Relaxed structures from a DFT study of one Pd atom on free-standing graphene with a divacancy whose 4 rim atoms are replaced by N and O in turn

They can include metastable forms and reference structures, such as a clean host or a free molecule. Learned potentials proposed many of the starting structures, and made any amorphous part.

A slab (C66N2O2Pd, net moment 0.7 μB), relaxed in r2SCAN+rVV10:
71
Lattice="14.7285 0 0 -7.3642 12.7552 0 0 0 14" pbc="T T F"
O -0.581 1.873 6.222
O 7.942 10.883 6.221
C 0.622 2.538 6.289
C 12.939 2.511 6.314
C -1.821 3.915 6.317
C 0.626 3.926 6.287
C 3.067 3.912 6.328
C -0.607 4.64 6.291
C 1.852 4.629 6.309
C 4.302 4.607 6.331
C 6.758 4.594 6.345
C 11.67 4.606 6.347
C -3.067 6.027 6.343
C -0.617 6.044 6.312
C 1.839 6.04 6.314
C 4.295 6.019 6.318
C 6.75 6.003 6.319
C 9.214 6.004 6.335
C 3.067 6.737 6.318
C 5.523 6.715 6.313
C 7.979 6.712 6.311
C 10.429 6.729 6.342
C -1.853 6.751 6.336
C 0.612 6.752 6.32
C -4.308 8.15 6.346
C 3.06 8.148 6.332
C 5.51 8.127 6.309
C 7.969 8.115 6.289
C 0.604 8.162 6.346
C 4.294 8.843 6.328
C 6.736 8.829 6.286
C 9.183 8.841 6.316
C -5.577 10.245 6.313
C 6.74 10.218 6.289
C 9.234 0.343 6.409
C 11.752 0.283 6.444
C 4.256 0.372 6.419
C 6.741 0.354 6.405
C 11.759 1.735 6.392
C 1.828 1.779 6.379
C 4.284 1.786 6.397
C 6.758 1.767 6.396
C 9.247 1.76 6.403
C 3.056 2.502 6.363
C 5.525 2.479 6.384
C 8.004 2.467 6.39
C 10.495 2.45 6.391
C 5.527 3.894 6.354
C 7.994 3.882 6.364
C 10.461 3.873 6.366
C 9.223 4.585 6.355
C -1.861 8.171 6.356
C -3.099 8.883 6.366
C -0.632 8.874 6.365
C 1.835 8.861 6.355
C -3.133 10.305 6.391
C -0.643 10.288 6.391
C 1.837 10.276 6.385
C 4.305 10.254 6.363
C -4.398 11.021 6.391
C -1.885 10.996 6.404
C 0.603 10.988 6.397
C 3.077 10.97 6.398
C 5.533 10.976 6.379
C -1.873 12.413 6.409
C 0.621 12.402 6.405
C 3.106 12.383 6.419
C -4.39 12.473 6.444
N 1.809 0.418 6.482
N 5.553 12.337 6.482
Pd 14.725 0.001 7.779

A slab (C66N2O2Pd), relaxed in r2SCAN+rVV10:
71
Lattice="14.7285 0 0 -7.3642 12.7552 0 0 0 14" pbc="T T F"
C 9.222 0.344 5.936
N 1.843 0.407 5.892
C 4.276 0.38 5.903
C 6.744 0.358 5.917
C 11.749 1.74 5.923
O -0.577 1.845 5.892
C 1.843 1.755 5.894
C 4.294 1.79 5.902
C 6.761 1.774 5.915
C 9.243 1.766 5.925
C 0.616 2.51 5.894
C 3.063 2.499 5.898
C 5.534 2.487 5.909
C 8.006 2.474 5.92
C 10.491 2.456 5.92
C 12.943 2.492 5.906
C -1.819 3.905 5.904
C 0.627 3.905 5.897
C 3.073 3.911 5.901
C 5.533 3.902 5.915
C 7.996 3.891 5.922
C 10.459 3.878 5.917
C -0.606 4.625 5.9
C 1.852 4.618 5.9
C 4.305 4.612 5.91
C 6.762 4.603 5.927
C 9.224 4.592 5.923
C 11.672 4.603 5.912
C -3.066 6.025 5.917
C -0.616 6.034 5.904
C 1.84 6.032 5.907
C 4.297 6.024 5.922
C 6.754 6.015 5.945
C 9.215 6.013 5.932
C -1.85 6.745 5.912
C 0.611 6.744 5.908
C 3.066 6.734 5.92
C 5.525 6.727 5.948
C 10.431 6.733 5.93
C 3.059 8.148 5.938
C -4.307 8.156 5.935
C -1.86 8.167 5.913
C 0.601 8.155 5.918
C -3.095 8.882 5.918
C -0.633 8.869 5.915
C 1.83 8.857 5.935
C -5.571 10.266 5.928
C -3.127 10.306 5.912
C -0.645 10.286 5.918
C 1.825 10.272 5.946
O 7.958 10.917 5.895
C -4.383 11.024 5.91
C -1.881 10.996 5.912
C 0.598 10.987 5.93
C -1.862 12.418 5.91
C 0.616 12.403 5.928
C -4.372 12.485 5.899
C 11.727 0.284 5.958
C 7.982 6.721 5.95
C 5.514 8.139 5.987
C 7.972 8.13 5.979
C 4.288 8.848 5.974
C 6.743 8.839 6.046
C 9.187 8.854 5.955
C 4.287 10.259 6.023
C 3.062 10.971 5.978
C 3.082 12.384 5.962
N 5.515 12.373 6
C 6.769 10.258 6.128
C 5.511 11.019 6.088
Pd 6.155 10.596 8.108

A slab (C66N2O2Pd, net moment 0.6 μB), relaxed in r2SCAN+rVV10:
71
Lattice="14.7285 0 0 -7.3642 12.7552 0 0 0 14" pbc="T T F"
O -0.576 1.868 6.225
C 0.628 2.535 6.28
C 3.061 2.502 6.34
C 12.94 2.51 6.307
C -1.819 3.912 6.309
C 0.628 3.923 6.278
C 3.071 3.912 6.309
C 5.53 3.895 6.332
C 7.996 3.883 6.348
C -0.604 4.638 6.283
C 1.855 4.627 6.295
C 4.305 4.607 6.311
C 6.761 4.595 6.328
C 9.225 4.586 6.342
C 11.672 4.606 6.335
C -3.065 6.026 6.332
C -0.615 6.042 6.302
C 1.841 6.039 6.299
C 4.297 6.019 6.301
C 6.752 6.004 6.307
C 9.216 6.006 6.326
C 3.069 6.736 6.302
C 5.525 6.715 6.3
C 7.981 6.713 6.305
C 10.431 6.73 6.334
C -1.85 6.75 6.325
C 0.614 6.751 6.307
C 3.061 8.147 6.316
C 5.512 8.127 6.299
C 7.971 8.117 6.291
C -4.306 8.151 6.34
C -1.859 8.17 6.344
C 0.605 8.161 6.331
C 4.295 8.842 6.315
C 6.738 8.83 6.287
C 9.185 8.843 6.318
C 1.836 8.86 6.338
C -5.575 10.248 6.321
C 6.741 10.219 6.3
O 7.943 10.887 6.253
C 9.234 0.343 6.391
C 11.744 0.285 6.434
C 4.262 0.373 6.391
C 6.744 0.354 6.381
C 11.758 1.735 6.38
C 1.836 1.775 6.359
C 4.289 1.786 6.37
C 6.761 1.768 6.373
C 9.248 1.76 6.386
C 5.529 2.481 6.359
C 8.006 2.468 6.37
C 10.495 2.451 6.377
C 10.463 3.873 6.352
C -3.097 8.883 6.356
C -0.63 8.873 6.35
C -3.13 10.305 6.378
C -0.641 10.288 6.372
C 1.838 10.275 6.367
C 4.305 10.252 6.352
C -4.394 11.022 6.383
C -1.883 10.996 6.384
C 0.605 10.988 6.378
C 3.077 10.969 6.383
C 5.532 10.972 6.376
C -1.869 12.413 6.385
C 0.622 12.401 6.384
C 3.104 12.383 6.405
C -4.385 12.476 6.42
N 1.817 0.417 6.454
N 5.544 12.335 6.477
Pd 14.576 0.017 7.775

A slab (C66N2O2Pd), relaxed in r2SCAN+rVV10:
71
Lattice="14.7285 0 0 -7.3642 12.7552 0 0 0 14" pbc="T T F"
O -0.544 1.887 6.667
C 0.686 2.579 6.827
C 11.749 1.722 6.939
C 1.876 1.837 6.905
C 4.308 1.799 6.947
C 3.101 2.533 6.914
C 12.922 2.51 6.871
C -1.815 3.902 6.902
C 3.087 3.935 6.919
C 0.638 3.957 6.862
C -0.598 4.645 6.872
C 1.863 4.647 6.914
C -0.618 6.046 6.922
Pd -0.002 0 7.001
C 9.221 0.343 7.008
C 11.706 0.278 6.994
C 4.277 0.377 6.965
C 6.747 0.356 6.987
N 1.887 0.478 7.01
C 6.769 1.77 6.981
C 9.243 1.755 6.994
C 10.491 2.447 6.975
C 5.541 2.486 6.964
C 8.006 2.468 6.992
C 5.538 3.899 6.973
C 7.998 3.881 7.003
C 10.464 3.87 6.979
C 4.316 4.617 6.96
C 6.768 4.593 7.006
C 9.226 4.587 7.007
C 11.673 4.601 6.959
C -3.069 6.025 6.976
C 1.838 6.049 6.952
C 4.296 6.022 6.998
C 6.754 6.001 7.042
C 9.214 6.001 7.034
C 3.065 6.734 6.995
C 5.523 6.707 7.042
C 10.43 6.731 7.018
C -1.853 6.754 6.959
C 0.607 6.755 6.951
C 3.045 8.138 7.033
C -4.312 8.155 7.037
C -1.865 8.169 6.986
C 0.593 8.162 6.986
C -3.103 8.885 7.017
C -0.637 8.874 6.989
C 1.823 8.856 7.019
C -3.129 10.309 7.023
C -0.645 10.288 7
C 1.821 10.269 7.029
C -1.882 11 7
C 0.592 10.986 7.01
C 3.054 10.957 7.049
N 5.474 12.277 6.991
C -1.86 12.412 6.985
C 0.614 12.4 7.004
C 3.084 12.379 7.031
C -4.345 12.478 7.007
C 7.98 6.71 7.073
C 5.498 8.109 7.082
C 7.959 8.11 7.125
C 4.274 8.82 7.076
C 6.723 8.799 7.136
C 9.176 8.854 7.097
C -5.56 10.246 7.13
C 4.26 10.222 7.082
C 5.485 10.918 7.094
C -4.388 11.033 7.062
C 6.675 10.177 7.171
O 7.905 10.868 7.333
